Relaxed surfaces of InAc4Te3 (Pm-3m)

Miller indices refer to the conventional cell with roughly a = 6.7 Å. A slab's termination, or an adsorbate's site, needn't be the most stable one. Unless it was free, the lattice is the bulk crystal's, which may come from another functional.

A (100) slab (8 Ac, 2 In and 6 Te atoms), relaxed in RPBE with the first 8 atoms held:
16
Lattice="6.8019 0 0 0 6.8019 0 0 0 26.0029" pbc="T T F"
Ac 0 0 11.301
Te 3.401 0 11.301
Te 0 3.401 11.301
Ac 3.401 3.401 11.301
In 0 0 14.702
Ac 3.401 0 14.702
Ac 0 3.401 14.702
Te 3.401 3.401 14.702
In 0 0 7.85
Te 3.401 3.401 7.814
Ac 3.401 0 8.023
Ac 0 3.401 8.023
Ac 0 0 17.905
Ac 3.401 3.401 17.902
Te 3.401 0 18.315
Te 0 3.401 18.315

A (100) slab with O added as an adsorbate (8 Ac, 2 In, 1 O and 6 Te atoms), relaxed in RPBE with the first 12 atoms held:
17
Lattice="6.8019 0 0 0 6.8019 0 0 0 26.0029" pbc="T T F"
Te 3.401 0 6.438
Te 0 3.401 6.438
Ac 0 0 6.848
Ac 3.401 3.401 6.85
In 0 0 10.051
Ac 3.401 0 10.051
Ac 0 3.401 10.051
Te 3.401 3.401 10.051
Ac 0 0 13.452
Te 3.401 0 13.452
Te 0 3.401 13.452
Ac 3.401 3.401 13.452
Te 3.277 3.277 16.783
Ac 6.691 3.865 16.883
Ac 3.865 6.691 16.883
In 0.404 0.404 16.965
O 5.664 5.664 17.899

A (100) slab (8 Ac, 2 In and 6 Te atoms), relaxed in RPBE with the first 12 atoms held:
16
Lattice="6.8019 0 0 0 6.8019 0 0 0 26.0029" pbc="T T F"
Te 3.401 0 6.438
Te 0 3.401 6.438
Ac 0 0 6.848
Ac 3.401 3.401 6.85
In 0 0 10.051
Ac 3.401 0 10.051
Ac 0 3.401 10.051
Te 3.401 3.401 10.051
Ac 0 0 13.452
Te 3.401 0 13.452
Te 0 3.401 13.452
Ac 3.401 3.401 13.452
Ac 3.402 0 16.724
Ac 0 3.402 16.724
In 0.001 0.001 16.893
Te 3.4 3.4 16.933

A (100) slab with CO added as an adsorbate (8 Ac, 1 C, 2 In, 1 O and 6 Te atoms), relaxed in RPBE with the first 12 atoms held:
18
Lattice="6.8019 0 0 0 6.8019 0 0 0 26.0029" pbc="T T F"
In 0 0 6.6
Te 3.401 3.401 6.564
Ac 3.401 0 6.773
Ac 0 3.401 6.773
Ac 0 0 10.051
Te 3.401 0 10.051
Te 0 3.401 10.051
Ac 3.401 3.401 10.051
In 0 0 13.452
Ac 3.401 0 13.452
Ac 0 3.401 13.452
Te 3.401 3.401 13.452
Ac 0 0 16.67
Ac 3.401 3.401 16.743
Te 3.401 0 17.043
Te 0 3.401 17.043
C 3.397 3.401 19.554
O 3.397 3.401 20.706

A (100) slab with CO added as an adsorbate (8 Ac, 1 C, 2 In, 1 O and 6 Te atoms), relaxed in RPBE with the first 12 atoms held:
18
Lattice="6.8019 0 0 0 6.8019 0 0 0 26.0029" pbc="T T F"
Te 3.401 0 6.438
Te 0 3.401 6.438
Ac 0 0 6.848
Ac 3.401 3.401 6.85
In 0 0 10.051
Ac 3.401 0 10.051
Ac 0 3.401 10.051
Te 3.401 3.401 10.051
Ac 0 0 13.452
Te 3.401 0 13.452
Te 0 3.401 13.452
Ac 3.401 3.401 13.452
In 6.635 0.173 16.834
Te 3.407 3.359 16.807
Ac 6.781 3.654 16.869
Ac 3.257 6.8 16.856
C 1.182 5.381 18.43
O 2.043 5.946 19.092

A (100) slab (8 Ac, 2 In and 6 Te atoms), relaxed in r2SCAN+rVV10 with the first 8 atoms held:
16
Lattice="6.7155 0 0 0 6.7155 0 0 0 25.8732" pbc="T T F"
Ac 0 0 11.258
Te 3.358 0 11.258
Te 0 3.358 11.258
Ac 3.358 3.358 11.258
In 0 0 14.615
Ac 3.358 0 14.615
Ac 0 3.358 14.615
Te 3.358 3.358 14.615
Te 3.358 3.358 7.82
In 0 0 7.907
Ac 3.358 0 7.994
Ac 0 3.358 7.994
Ac 0 0 17.787
Ac 3.358 3.358 17.796
Te 3.358 0 18.174
Te 0 3.358 18.174

A (310) slab (20 Ac, 5 In and 15 Te atoms), relaxed in r2SCAN+rVV10 with the first 12 atoms held:
40
Lattice="6.7155 0 0 0 21.2362 0 0 0 26.4181" pbc="T T F"
Ac 0 5.309 12.147
Te 3.358 5.309 12.147
Ac 0 15.927 12.147
Te 3.358 15.927 12.147
In 0 2.124 13.209
Ac 3.358 2.124 13.209
Te 0 12.742 13.209
Ac 3.358 12.742 13.209
Ac 0 9.556 14.271
Te 3.358 9.556 14.271
Ac 0 20.174 14.271
Te 3.358 20.174 14.271
Te 3.358 18.064 7.87
Ac 0 17.853 8.094
Te 0 4.198 8.824
In 0 14.796 8.977
Ac 3.358 14.886 9.056
Ac 3.358 4.122 9.22
Te 3.358 1.009 9.891
Te 3.358 11.655 9.931
Ac 0 11.691 10.117
Ac 0 1.157 10.161
In 0 8.515 11.082
Te 0 19.145 11.066
Ac 3.358 19.128 11.088
Ac 3.358 8.563 11.174
Ac 3.358 6.296 15.186
In 0 16.977 15.327
Te 0 6.388 15.447
Ac 3.358 17.011 15.401
Ac 0 3.186 16.202
Ac 0 13.798 16.283
Te 3.358 13.854 16.457
Te 3.358 3.299 16.587
Ac 3.358 0.036 17.248
Ac 3.358 10.754 17.308
In 0 10.678 17.434
Te 0 0.155 17.607
Ac 0 18.228 18.266
Te 3.358 18.248 18.643
